Relaxed point defects in AgAu3Sc4O8 (Pmma)

Each is one defect in a periodic cell, named by the atoms that it adds and removes. Nearby atoms may have rearranged, and its site needn't be the most stable one. Unless it was free, the lattice is the bulk crystal's, which may come from another functional.

One O vacancy (Ag8Au24O63Sc32, charge +2), loosely relaxed in r2SCAN:
127
Lattice="0 -12.8972 0 0 -6.4486 -11.1706 12.2529 -6.4486 0" pbc="T T T"
Sc 6.152 -19.346 -11.157
O 11.275 -24.225 -10.216
O 7.178 -20.977 -10.249
Au 9.215 -20.976 -10.241
O 11.261 -20.992 -10.234
O 7.178 -17.713 -10.249
Au 9.216 -17.716 -10.244
O 11.262 -17.696 -10.234
O 7.171 -14.52 -10.241
Au 9.208 -14.484 -10.223
O 11.276 -14.464 -10.215
O 7.171 -11.273 -10.241
Au 9.207 -11.311 -10.221
Ag 2.945 -19.31 -9.299
O 5.159 -19.346 -9.328
O 1.006 -16.184 -9.265
Au 3.054 -16.205 -9.294
O 5.091 -16.133 -9.315
O 1.002 -12.895 -9.347
Ag 3.086 -12.898 -9.349
O 5.162 -12.896 -9.323
O 5.09 -9.66 -9.316
O 1.005 -9.606 -9.265
Au 3.054 -9.585 -9.297
Sc 6.13 -20.925 -8.39
Sc 6.132 -17.767 -8.389
Sc 0.065 -14.45 -8.379
Sc 6.119 -14.488 -8.377
Sc 0.065 -11.34 -8.378
Sc 6.119 -11.303 -8.377
Sc 12.016 -14.673 -8.288
Sc 12.017 -11.12 -8.29
O 11.302 -19.344 -7.46
Ag 9.206 -12.897 -7.466
O 11.349 -12.895 -7.541
O 11.193 -22.46 -7.386
O 7.101 -19.346 -7.426
Ag 9.195 -19.345 -7.445
Au 9.152 -16.157 -7.425
O 11.191 -16.231 -7.385
O 7.13 -16.119 -7.448
O 7.105 -12.896 -7.443
O 7.131 -9.673 -7.448
Au 9.153 -9.637 -7.422
Au 3.045 -17.744 -6.592
O 1.004 -8.089 -6.588
Au 3.046 -8.048 -6.594
O 1.003 -4.804 -6.588
O 5.079 -17.73 -6.524
O 1.043 -14.499 -6.501
Au 3.078 -14.499 -6.515
O 5.105 -14.511 -6.509
O 1.043 -11.292 -6.501
Au 3.078 -11.294 -6.516
O 5.105 -11.282 -6.509
O 5.078 -8.062 -6.525
Sc 12.209 -19.344 -5.585
Sc 0.066 -16.099 -5.551
Sc 6.116 -16.122 -5.586
Sc 6.159 -12.896 -5.582
Sc 0.066 -9.691 -5.552
Sc 6.115 -9.671 -5.586
Sc 0.054 -6.447 -5.603
Sc 6.123 -6.448 -5.586
O 7.153 -17.723 -4.666
Au 9.193 -17.721 -4.656
O 7.166 -14.526 -4.659
Au 9.204 -14.511 -4.675
O 11.25 -14.513 -4.701
O 7.167 -11.266 -4.659
Au 9.205 -11.281 -4.673
O 11.251 -11.277 -4.701
O 7.153 -8.07 -4.666
Au 9.193 -8.07 -4.656
O 11.241 -20.981 -4.648
O 11.241 -17.706 -4.648
O 0.969 -6.447 -3.75
Au 3.083 -16.124 -3.712
O 5.108 -16.117 -3.722
O 0.985 -12.896 -3.75
Ag 3.077 -12.9 -3.747
O 5.163 -12.897 -3.738
O 1.044 -9.654 -3.709
Au 3.083 -9.668 -3.71
O 5.108 -9.676 -3.722
Ag 3.064 -6.445 -3.721
O 5.151 -6.448 -3.736
O 1.043 -3.24 -3.709
Sc 0.056 -14.506 -2.822
Sc 6.132 -14.485 -2.789
Sc 12.221 -14.483 -2.8
Sc 0.056 -11.285 -2.823
Sc 6.132 -11.308 -2.79
Sc 12.221 -11.308 -2.799
Sc 6.125 -8.043 -2.793
Sc 6.125 -4.853 -2.793
O 11.236 -19.344 -1.958
Ag 9.149 -6.449 -1.955
O 7.159 -16.119 -1.859
Au 9.203 -16.131 -1.854
O 7.099 -12.896 -1.851
Ag 9.184 -12.896 -1.856
O 11.279 -12.896 -1.855
O 7.158 -9.675 -1.86
Au 9.203 -9.662 -1.854
O 7.08 -6.448 -1.85
O 11.255 -16.144 -1.845
O 11.255 -9.648 -1.845
Au 3.055 -14.458 -0.858
O 5.09 -14.511 -0.91
O 1.009 -11.35 -0.894
Au 3.054 -11.335 -0.86
O 5.089 -11.283 -0.91
O 1.029 -8.07 -0.933
Au 3.068 -8.067 -0.919
O 5.099 -8.073 -0.919
O 1.03 -4.825 -0.933
Au 3.068 -4.829 -0.922
O 5.099 -4.823 -0.919
O 1.01 -1.544 -0.894
Sc 12.027 -6.447 -0.179
Sc 6.132 -16.118 -0.001
Sc 12.231 -12.895 -0.009
Sc 0.056 -9.67 -0.006
Sc 6.133 -9.674 -0.001
Sc 6.131 -6.448 0.001
Sc 0.06 -3.223 -0.006

One O vacancy (Ag8Au24O63Sc32, charge +1, atomic moments summing to 0.6 μB), loosely relaxed in r2SCAN:
127
Lattice="0 -12.8972 0 0 -6.4486 -11.1706 12.2529 -6.4486 0" pbc="T T T"
Sc 6.148 -22.568 -11.168
Sc 6.148 -16.122 -11.168
Sc 6.143 -12.896 -11.169
Sc 6.087 -19.346 -11.147
O 11.303 -24.23 -10.213
O 7.148 -20.956 -10.236
Au 9.186 -20.96 -10.242
O 11.231 -20.979 -10.245
O 7.148 -17.734 -10.236
Au 9.187 -17.726 -10.243
O 11.231 -17.71 -10.245
O 7.191 -14.519 -10.245
Au 9.235 -14.479 -10.226
O 11.303 -14.46 -10.213
O 7.191 -11.274 -10.245
Au 9.235 -11.311 -10.227
Ag 2.743 -19.342 -9.323
O 5.065 -19.345 -9.324
O 1.019 -16.117 -9.293
Au 3.064 -16.145 -9.306
O 5.101 -16.113 -9.32
O 0.976 -12.896 -9.332
Ag 3.076 -12.897 -9.337
O 5.171 -12.896 -9.324
O 1.019 -9.674 -9.293
O 5.101 -9.68 -9.32
Au 3.064 -9.646 -9.307
Sc 6.073 -20.915 -8.391
Sc 6.073 -17.775 -8.391
Sc 0.018 -14.461 -8.381
Sc 6.138 -14.488 -8.379
Sc 0.019 -11.33 -8.381
Sc 6.139 -11.304 -8.38
Sc 12.182 -24.083 -8.322
Sc 12.183 -14.605 -8.322
Ag 9.178 -19.344 -7.458
O 7.135 -16.134 -7.454
Au 9.168 -16.129 -7.451
Ag 9.235 -12.895 -7.48
O 11.375 -12.895 -7.528
O 7.135 -9.658 -7.454
Au 9.168 -9.66 -7.451
O 11.218 -22.54 -7.429
O 7.079 -19.345 -7.446
O 11.282 -19.344 -7.442
O 11.218 -16.148 -7.43
O 7.121 -12.896 -7.436
Au 3.057 -17.734 -6.545
O 5.087 -17.727 -6.505
O 1.03 -14.51 -6.51
Au 3.07 -14.5 -6.518
O 5.105 -14.513 -6.516
O 1.03 -11.281 -6.51
Au 3.071 -11.289 -6.518
O 5.106 -11.279 -6.516
O 1.021 -8.09 -6.521
Au 3.058 -8.055 -6.546
O 5.087 -8.066 -6.506
O 1.02 -4.804 -6.521
Sc 6.133 -19.346 -5.588
Sc 12.238 -19.344 -5.586
Sc 0.026 -16.107 -5.561
Sc 6.125 -16.121 -5.588
Sc 6.142 -12.896 -5.586
Sc 0.026 -9.685 -5.56
Sc 6.125 -9.672 -5.589
Sc 0.032 -6.447 -5.591
O 11.23 -20.97 -4.655
O 7.154 -17.723 -4.662
Au 9.189 -17.728 -4.662
O 11.229 -17.719 -4.656
O 7.16 -14.521 -4.66
Au 9.195 -14.507 -4.671
O 11.236 -14.512 -4.68
O 7.161 -11.272 -4.661
Au 9.196 -11.283 -4.672
O 11.236 -11.28 -4.68
O 7.155 -8.07 -4.662
Au 9.189 -8.063 -4.661
Ag 3.068 -12.897 -3.752
Au 3.074 -16.121 -3.719
O 5.107 -16.118 -3.723
O 0.972 -12.896 -3.74
O 5.161 -12.897 -3.737
O 1.03 -9.664 -3.717
Au 3.074 -9.669 -3.718
O 5.107 -9.675 -3.723
O 0.97 -6.447 -3.743
Ag 3.066 -6.446 -3.723
O 5.157 -6.447 -3.735
O 1.03 -3.23 -3.718
Sc 0.023 -14.503 -2.812
Sc 6.131 -14.485 -2.788
Sc 12.237 -14.484 -2.795
Sc 0.024 -11.289 -2.813
Sc 6.132 -11.308 -2.789
Sc 12.238 -11.308 -2.795
Sc 6.123 -8.041 -2.792
Sc 6.124 -4.854 -2.791
O 11.279 -19.344 -1.874
O 7.158 -16.121 -1.861
Au 9.198 -16.127 -1.86
O 11.242 -16.129 -1.851
O 11.278 -12.896 -1.854
O 7.158 -9.672 -1.862
Au 9.198 -9.664 -1.86
O 11.242 -9.663 -1.851
O 7.097 -6.448 -1.854
Ag 9.182 -6.448 -1.896
O 7.087 -12.897 -1.834
Ag 9.18 -12.895 -1.842
Au 3.064 -14.493 -0.897
O 5.095 -14.527 -0.919
O 1.025 -11.29 -0.932
Au 3.065 -11.298 -0.898
O 5.096 -11.266 -0.919
O 1.03 -8.067 -0.928
Au 3.071 -8.061 -0.922
O 5.108 -8.07 -0.916
O 1.029 -4.828 -0.928
Au 3.071 -4.834 -0.924
O 5.108 -4.826 -0.916
O 1.025 -1.604 -0.932
Sc 12.197 -19.345 -0.109
Sc 12.236 -12.896 -0.006
Sc 0.032 -9.665 -0.004
Sc 0.033 -3.229 -0.004

One Ag vacancy (Ag7Au24O64Sc32, charge -1), loosely relaxed in r2SCAN:
127
Lattice="0 -12.8972 0 0 -6.4486 -11.1706 12.2529 -6.4486 0" pbc="T T T"
Sc 12.249 -22.57 -11.169
Sc 6.128 -16.123 -11.168
Sc 12.251 -16.12 -11.169
Sc 6.128 -9.673 -11.167
Sc 0.082 -19.345 -11.13
Sc 6.045 -19.346 -11.13
O 11.212 -20.966 -10.251
O 11.213 -17.726 -10.252
O 7.164 -14.517 -10.251
O 7.166 -11.278 -10.251
O 11.244 -24.169 -10.25
O 7.133 -20.971 -10.248
Au 9.171 -20.963 -10.247
O 7.135 -17.721 -10.248
Au 9.172 -17.73 -10.248
Au 9.206 -14.512 -10.248
O 11.243 -14.523 -10.249
Au 9.207 -11.284 -10.249
O 5.126 -19.347 -9.319
O 1.026 -16.102 -9.317
Au 3.061 -16.089 -9.317
O 5.096 -16.102 -9.318
O 0.957 -12.897 -9.321
Ag 3.063 -12.897 -9.31
O 5.168 -12.896 -9.32
O 1.025 -9.692 -9.317
Au 3.059 -9.705 -9.316
O 5.095 -9.694 -9.318
O 1 -6.45 -9.319
Sc 6.044 -20.904 -8.4
Sc 12.237 -20.944 -8.381
Sc 6.044 -17.789 -8.4
Sc 12.237 -17.747 -8.381
Sc 6.139 -14.497 -8.381
Sc 6.14 -11.296 -8.382
Sc 0.075 -8.002 -8.401
Sc 0.08 -4.896 -8.4
O 11.235 -22.584 -7.456
O 7.142 -16.135 -7.455
Au 9.187 -16.122 -7.455
O 11.233 -16.108 -7.454
O 7.144 -9.659 -7.455
Au 9.189 -9.673 -7.456
O 7.075 -19.347 -7.432
Ag 9.173 -19.346 -7.445
O 11.272 -19.346 -7.435
O 7.102 -12.897 -7.435
Ag 9.201 -12.896 -7.444
O 11.298 -12.897 -7.431
Au 3.063 -17.73 -6.485
O 5.093 -17.723 -6.492
O 1.022 -14.518 -6.516
Au 3.062 -14.513 -6.516
O 5.102 -14.518 -6.515
O 1.022 -11.276 -6.515
Au 3.062 -11.284 -6.517
O 5.102 -11.277 -6.515
O 1.032 -8.073 -6.494
Au 3.061 -8.065 -6.484
O 5.091 -8.073 -6.493
O 1.033 -4.825 -6.493
Sc 6.133 -16.124 -5.595
Sc 12.245 -16.118 -5.595
Sc 0.002 -12.897 -5.589
Sc 6.122 -12.897 -5.588
Sc 6.134 -9.67 -5.596
Sc 12.244 -9.676 -5.596
Sc 6.126 -6.45 -5.588
Sc 0 -6.45 -5.591
O 11.226 -20.966 -4.662
O 7.154 -17.726 -4.658
Au 9.19 -17.734 -4.659
O 11.226 -17.726 -4.661
O 7.152 -14.517 -4.662
Au 9.188 -14.509 -4.657
O 11.223 -14.518 -4.658
O 7.152 -11.278 -4.662
Au 9.188 -11.286 -4.658
O 11.224 -11.277 -4.658
O 7.155 -8.07 -4.658
Au 9.191 -8.06 -4.658
Au 3.063 -16.119 -3.724
O 5.108 -16.121 -3.727
O 0.965 -12.898 -3.737
Ag 3.063 -12.898 -3.724
O 5.161 -12.898 -3.736
O 1.019 -9.674 -3.728
Au 3.064 -9.674 -3.727
O 5.109 -9.675 -3.728
O 0.965 -6.449 -3.732
Ag 3.063 -6.449 -3.737
O 5.159 -6.449 -3.73
O 1.017 -3.224 -3.728
Sc 12.248 -20.935 -2.786
Sc 12.249 -17.757 -2.787
Sc 6.131 -14.486 -2.786
Sc 6.132 -11.31 -2.786
Sc 0.001 -8.042 -2.795
Sc 6.125 -8.042 -2.794
Sc 0.001 -4.856 -2.794
Sc 6.125 -4.856 -2.793
O 7.15 -16.126 -1.861
Au 9.19 -16.122 -1.865
O 11.229 -16.118 -1.863
O 11.277 -12.898 -1.854
O 7.15 -9.67 -1.862
Au 9.19 -9.674 -1.864
O 11.229 -9.677 -1.862
O 7.102 -6.449 -1.852
O 11.297 -19.346 -1.833
O 7.083 -12.898 -1.833
Ag 9.179 -12.897 -1.839
Ag 9.2 -6.449 -1.839
Au 3.065 -14.524 -0.941
O 5.094 -14.536 -0.935
O 1.034 -11.26 -0.935
Au 3.064 -11.267 -0.944
O 5.093 -11.26 -0.935
O 1.023 -8.065 -0.928
Au 3.062 -8.057 -0.93
O 5.102 -8.065 -0.927
O 1.023 -4.833 -0.927
Au 3.062 -4.837 -0.929
O 5.101 -4.832 -0.927
O 1.034 -1.637 -0.935
Sc 12.247 -12.898 0.001
Sc 6.131 -6.448 0.001

One Sc vacancy (Ag8Au24O64Sc31, charge -3), relaxed in r2SCAN:
127
Lattice="0 -12.8972 0 0 -6.4486 -11.1706 12.2529 -6.4486 0" pbc="T T T"
Sc 6.167 -16.122 -11.169
O 7.109 -20.987 -10.256
O 7.11 -11.258 -10.256
Au 9.151 -20.912 -10.208
O 7.166 -17.74 -10.239
Au 9.21 -17.733 -10.24
O 11.236 -17.712 -10.245
O 7.166 -14.505 -10.239
Au 9.21 -14.515 -10.24
O 11.236 -14.535 -10.245
Au 9.151 -11.335 -10.209
O 11.125 -24.368 -10.125
O 11.125 -20.775 -10.127
Ag 3.068 -19.317 -9.326
O 5.162 -19.34 -9.317
O 5.148 -16.123 -9.326
O 0.995 -12.893 -9.317
Ag 3.068 -12.928 -9.323
O 5.162 -12.904 -9.317
O 1.024 -9.675 -9.304
Au 3.05 -9.674 -9.298
O 5.09 -9.674 -9.294
O 0.995 -6.457 -9.316
Au 3.102 -16.123 -9.238
O 1.128 -16.123 -9.047
Sc 12.251 -20.991 -8.461
Sc 0 -17.704 -8.46
Sc 6.126 -20.941 -8.383
Sc 6.133 -17.751 -8.381
Sc 12.245 -17.778 -8.392
Sc 6.132 -14.493 -8.382
Sc 12.245 -14.468 -8.391
Sc 6.127 -11.304 -8.383
Ag 9.202 -19.364 -7.453
O 11.233 -16.124 -7.451
Ag 9.202 -12.883 -7.453
O 11.206 -22.571 -7.428
O 7.094 -19.35 -7.435
O 11.292 -19.34 -7.426
O 7.15 -16.122 -7.439
Au 9.198 -16.123 -7.448
O 7.094 -12.895 -7.435
O 11.292 -12.907 -7.425
O 7.134 -9.674 -7.446
Au 9.181 -9.675 -7.441
Au 3.057 -17.742 -6.495
O 5.106 -17.725 -6.512
O 1.028 -14.509 -6.482
Au 3.057 -14.504 -6.494
O 5.106 -14.519 -6.512
O 1.034 -11.268 -6.516
Au 3.062 -11.284 -6.514
O 5.104 -11.278 -6.51
O 1.034 -8.08 -6.515
Au 3.061 -8.067 -6.514
O 5.104 -8.069 -6.51
O 1.028 -4.84 -6.482
Sc 0.018 -16.123 -5.603
Sc 6.126 -16.122 -5.586
Sc 12.234 -16.123 -5.57
Sc 0 -12.898 -5.587
Sc 6.125 -12.9 -5.586
Sc 6.126 -9.674 -5.586
Sc 0 -6.45 -5.587
Sc 6.126 -6.448 -5.586
O 11.218 -20.977 -4.658
O 7.145 -17.726 -4.659
Au 9.194 -17.742 -4.679
O 11.224 -17.737 -4.692
O 7.145 -14.519 -4.659
Au 9.194 -14.504 -4.678
O 11.223 -14.509 -4.692
O 7.148 -11.278 -4.662
Au 9.19 -11.283 -4.658
O 11.218 -11.269 -4.658
O 7.147 -8.069 -4.662
Au 9.19 -8.066 -4.658
Au 3.053 -16.123 -3.724
O 5.101 -16.122 -3.732
O 0.96 -12.907 -3.748
Ag 3.049 -12.884 -3.718
O 5.157 -12.896 -3.737
O 1.046 -9.675 -3.746
Au 3.072 -9.673 -3.729
O 5.118 -9.674 -3.726
Ag 3.05 -6.467 -3.72
O 5.157 -6.452 -3.737
O 0.96 -6.443 -3.748
O 1.019 -3.226 -3.722
Sc 0.006 -14.469 -2.782
Sc 6.118 -14.493 -2.79
Sc 6.126 -11.305 -2.789
Sc 6.125 -8.043 -2.789
Sc 0.007 -4.882 -2.783
Sc 6.118 -4.854 -2.789
Sc 0.002 -11.256 -2.714
Sc -0.001 -8.094 -2.714
O 11.125 -16.125 -2.127
O 11.257 -19.354 -1.857
Au 9.15 -16.124 -1.935
O 7.091 -12.905 -1.855
O 11.258 -12.894 -1.857
O 7.16 -9.674 -1.877
Au 9.201 -9.675 -1.873
O 11.227 -9.675 -1.869
O 7.09 -6.444 -1.855
O 7.103 -16.122 -1.845
Ag 9.185 -12.929 -1.847
Ag 9.184 -6.419 -1.848
O 1.127 -11.471 -1.046
Au 3.1 -11.334 -0.962
Au 3.101 -8.015 -0.962
O 1.126 -7.88 -1.048
Au 3.041 -14.513 -0.932
O 5.084 -14.506 -0.932
O 5.142 -11.259 -0.916
O 5.142 -8.089 -0.915
O 1.015 -4.815 -0.928
Au 3.041 -4.835 -0.933
O 5.084 -4.842 -0.932
O 1.015 -1.638 -0.928
Sc 12.251 -19.239 -0.001
Sc 6.126 -12.899 -0.001
Sc 0.001 -6.56 -0.001
Sc 6.126 -6.449 0
Sc -0.001 -3.227 -0.002
Sc 6.083 -3.226 -0.003

One Au vacancy (Ag8Au23O64Sc32, charge -1), loosely relaxed in r2SCAN:
127
Lattice="0 -12.8972 0 0 -6.4486 -11.1706 12.2529 -6.4486 0" pbc="T T T"
Sc 6.124 -19.343 -11.167
Sc 0.004 -12.9 -11.167
Sc 6.123 -12.898 -11.168
Sc 0 -9.673 -11.167
Sc 6.128 -9.673 -11.168
Sc 0.003 -6.448 -11.168
Sc 0.054 -16.121 -11.114
Sc 6.072 -16.122 -11.113
O 11.223 -24.199 -10.261
Au 9.19 -20.95 -10.252
O 11.221 -20.942 -10.261
O 7.158 -17.749 -10.26
Au 9.189 -17.741 -10.253
O 7.158 -14.493 -10.261
Au 9.189 -14.502 -10.251
Au 9.192 -11.292 -10.253
O 7.152 -20.97 -10.248
O 11.227 -17.722 -10.248
O 11.228 -14.522 -10.247
O 7.153 -11.273 -10.247
Ag 3.063 -19.437 -9.323
O 5.149 -19.353 -9.323
O 0.957 -16.122 -9.306
O 5.168 -16.121 -9.306
O 0.977 -12.89 -9.323
O 5.149 -12.89 -9.323
Ag 3.063 -12.808 -9.321
O 1.02 -9.673 -9.307
Au 3.063 -9.672 -9.302
O 5.105 -9.673 -9.308
O 0.977 -6.457 -9.323
Sc 6.136 -20.927 -8.377
Sc 12.243 -17.765 -8.376
Sc 0.051 -17.71 -8.403
Sc 6.075 -17.709 -8.404
Sc 0.046 -14.534 -8.405
Sc 6.079 -14.533 -8.405
Sc 12.242 -14.479 -8.375
Sc 6.136 -11.315 -8.377
O 11.227 -22.571 -7.414
O 11.284 -19.352 -7.438
O 7.094 -19.34 -7.439
Ag 9.189 -19.345 -7.447
O 7.152 -16.122 -7.415
Au 9.189 -16.122 -7.432
O 11.231 -16.122 -7.444
O 7.094 -12.903 -7.44
Ag 9.189 -12.896 -7.447
O 11.284 -12.892 -7.438
O 7.148 -9.673 -7.445
Au 9.191 -9.672 -7.432
Au 3.064 -17.729 -6.504
O 5.094 -17.724 -6.5
O 1.033 -14.519 -6.501
Au 3.063 -14.515 -6.504
O 5.093 -14.519 -6.501
O 1.026 -11.277 -6.511
Au 3.063 -11.287 -6.512
O 5.101 -11.277 -6.51
O 1.026 -8.07 -6.51
Au 3.064 -8.059 -6.511
O 5.101 -8.069 -6.511
O 1.035 -4.828 -6.5
Sc 12.247 -19.351 -5.594
Sc 6.133 -19.342 -5.595
Sc 0.005 -16.122 -5.585
Sc 6.123 -16.12 -5.585
Sc 6.132 -12.902 -5.595
Sc 12.247 -12.893 -5.595
Sc 0.003 -9.674 -5.586
Sc 6.125 -9.673 -5.586
O 11.227 -20.969 -4.655
O 7.153 -17.724 -4.656
Au 9.191 -17.731 -4.655
O 11.228 -17.723 -4.66
O 7.155 -14.519 -4.656
Au 9.192 -14.509 -4.654
O 11.229 -14.52 -4.66
O 7.152 -11.275 -4.66
Au 9.189 -11.283 -4.655
O 11.227 -11.276 -4.655
O 7.152 -8.071 -4.66
Au 9.19 -8.06 -4.654
Au 3.065 -16.121 -3.717
O 5.105 -16.122 -3.718
O 0.966 -12.897 -3.736
Ag 3.064 -12.889 -3.731
O 5.161 -12.896 -3.736
O 1.023 -9.673 -3.724
Au 3.064 -9.673 -3.719
O 5.106 -9.673 -3.725
O 0.967 -6.45 -3.736
Ag 3.064 -6.455 -3.733
O 5.162 -6.449 -3.736
O 1.023 -3.225 -3.718
Sc 12.249 -17.748 -2.783
Sc 0.001 -14.489 -2.792
Sc 6.127 -14.489 -2.793
Sc 12.249 -14.495 -2.782
Sc 6.132 -11.299 -2.783
Sc 6.132 -8.047 -2.782
Sc 0.001 -4.858 -2.792
Sc 6.128 -4.857 -2.792
O 11.285 -19.35 -1.851
O 7.154 -16.121 -1.859
Au 9.199 -16.121 -1.861
O 11.238 -16.122 -1.855
O 7.094 -12.901 -1.85
O 11.285 -12.894 -1.85
O 7.144 -9.673 -1.854
Au 9.184 -9.673 -1.86
O 11.229 -9.674 -1.859
O 7.095 -6.446 -1.851
Ag 9.189 -12.897 -1.849
Ag 9.19 -6.448 -1.85
Au 3.065 -14.512 -0.93
O 5.101 -14.524 -0.928
O 1.034 -11.284 -0.928
Au 3.063 -11.287 -0.924
O 5.092 -11.284 -0.929
O 1.036 -8.062 -0.928
Au 3.063 -8.056 -0.926
O 5.092 -8.062 -0.929
O 1.027 -4.824 -0.927
Au 3.064 -4.832 -0.929
O 5.1 -4.822 -0.928
O 1.028 -1.627 -0.927

One interstitial O atom (Ag8Au24O65Sc32, charge -2), loosely relaxed in r2SCAN:
129
Lattice="0 -12.8972 0 0 -6.4486 -11.1706 12.2529 -6.4486 0" pbc="T T T"
Sc 12.24 -19.354 -11.166
Sc 6.085 -16.106 -11.169
Sc 0.006 -9.679 -11.167
O 7.131 -20.956 -10.259
O 7.109 -17.718 -10.251
Au 9.14 -17.73 -10.264
O 11.16 -17.724 -10.312
O 7.136 -14.518 -10.253
O 11.215 -24.178 -10.23
Au 9.169 -20.966 -10.242
O 11.195 -20.986 -10.235
Au 9.174 -14.508 -10.244
O 11.2 -14.52 -10.236
O 7.138 -11.267 -10.248
Au 9.181 -11.281 -10.239
Ag 3.05 -19.368 -9.316
O 5.148 -19.341 -9.305
O 1.013 -16.121 -9.315
Au 3.046 -16.119 -9.304
O 5.094 -16.116 -9.296
O 0.905 -12.902 -9.338
Ag 3.016 -12.887 -9.34
O 5.144 -12.901 -9.323
O 0.979 -9.672 -9.34
Au 3.026 -9.655 -9.344
O 5.09 -9.657 -9.316
O 0.961 -6.459 -9.328
Sc 6.133 -20.935 -8.381
Sc 12.236 -20.921 -8.356
Sc 12.036 -17.764 -8.398
Sc 6.125 -17.747 -8.371
Sc 6.13 -14.484 -8.38
Sc 12.248 -14.518 -8.358
Sc 6.093 -11.301 -8.382
Sc 0.018 -4.865 -8.374
O 7.16 -16.12 -7.452
O 7.099 -12.891 -7.451
O 7.154 -9.67 -7.464
Au 9.2 -9.682 -7.456
O 11.236 -22.587 -7.441
O 11.293 -19.38 -7.356
O 7.107 -19.338 -7.443
Au 9.214 -16.11 -7.414
O 11.243 -16.098 -7.386
Ag 9.198 -12.897 -7.449
O 11.289 -12.899 -7.433
Ag 9.208 -19.366 -7.342
O 1.106 -11.264 -6.944
Au 3.121 -11.281 -6.747
Au 3.07 -17.736 -6.501
O 5.115 -17.718 -6.501
O 1.081 -14.546 -6.525
Au 3.102 -14.529 -6.524
O 5.134 -14.52 -6.506
O 5.143 -11.267 -6.503
O 1.079 -8.059 -6.517
O 5.135 -8.062 -6.509
Au 3.101 -8.045 -6.522
O 1.037 -4.841 -6.503
Sc 6.151 -19.335 -5.579
Sc 0.013 -16.107 -5.57
Sc 6.161 -16.122 -5.579
Sc 6.147 -12.894 -5.588
Sc 12.247 -12.933 -5.569
Sc 6.159 -9.664 -5.587
Sc 0.337 -12.795 -5.526
Sc 0.354 -9.804 -5.508
O 11.218 -20.96 -4.726
O 7.187 -17.719 -4.655
Au 9.256 -17.73 -4.662
O 11.277 -17.736 -4.661
O 11.237 -14.572 -4.72
Au 9.211 -14.542 -4.683
Au 9.189 -11.288 -4.667
O 11.212 -11.28 -4.675
Au 9.198 -8.048 -4.681
O 7.161 -14.516 -4.645
O 1.494 -11.311 -4.641
O 7.154 -11.274 -4.649
O 7.156 -8.055 -4.643
O 5.159 -12.89 -3.753
Au 3.024 -16.149 -3.716
O 5.089 -16.127 -3.738
O 5.128 -9.662 -3.743
O 0.91 -6.441 -3.714
Ag 3.023 -6.431 -3.715
O 5.15 -6.423 -3.748
O 0.976 -3.264 -3.702
Ag 3.069 -13.064 -3.649
Au 3.101 -9.46 -3.617
O 0.988 -13.285 -3.544
O 1.079 -9.315 -3.498
Sc 0.319 -11.333 -2.924
Sc 6.087 -14.489 -2.796
Sc 12.024 -14.477 -2.783
Sc 6.103 -11.297 -2.799
Sc 12.247 -11.317 -2.792
Sc 11.98 -8.081 -2.775
Sc 6.08 -8.026 -2.794
Sc 6.132 -4.847 -2.801
O 11.264 -19.284 -1.852
O 11.219 -16.188 -1.861
O 7.134 -16.106 -1.862
Au 9.188 -16.147 -1.87
O 7.1 -9.656 -1.854
O 7.085 -6.445 -1.851
Ag 9.185 -6.356 -1.879
O 7.052 -12.898 -1.846
Ag 9.132 -12.87 -1.83
O 11.204 -12.843 -1.809
O 11.154 -9.765 -1.81
Au 9.131 -9.695 -1.842
Au 3.004 -14.526 -0.924
O 5.061 -14.52 -0.924
O 1.049 -11.287 -0.902
Au 3.064 -11.287 -0.909
O 5.091 -11.269 -0.928
O 0.969 -8.052 -0.902
Au 3.009 -8.029 -0.897
O 5.066 -8.049 -0.914
O 1.025 -4.839 -0.922
Au 3.056 -4.839 -0.932
O 5.096 -4.823 -0.932
O 0.964 -1.644 -0.92
Sc 12.231 -16.131 -0.027
Sc 6.085 -12.897 0.001
Sc 12.225 -6.454 -0.026
Sc 6.117 -6.442 0
Sc 6.108 -3.218 -0.004
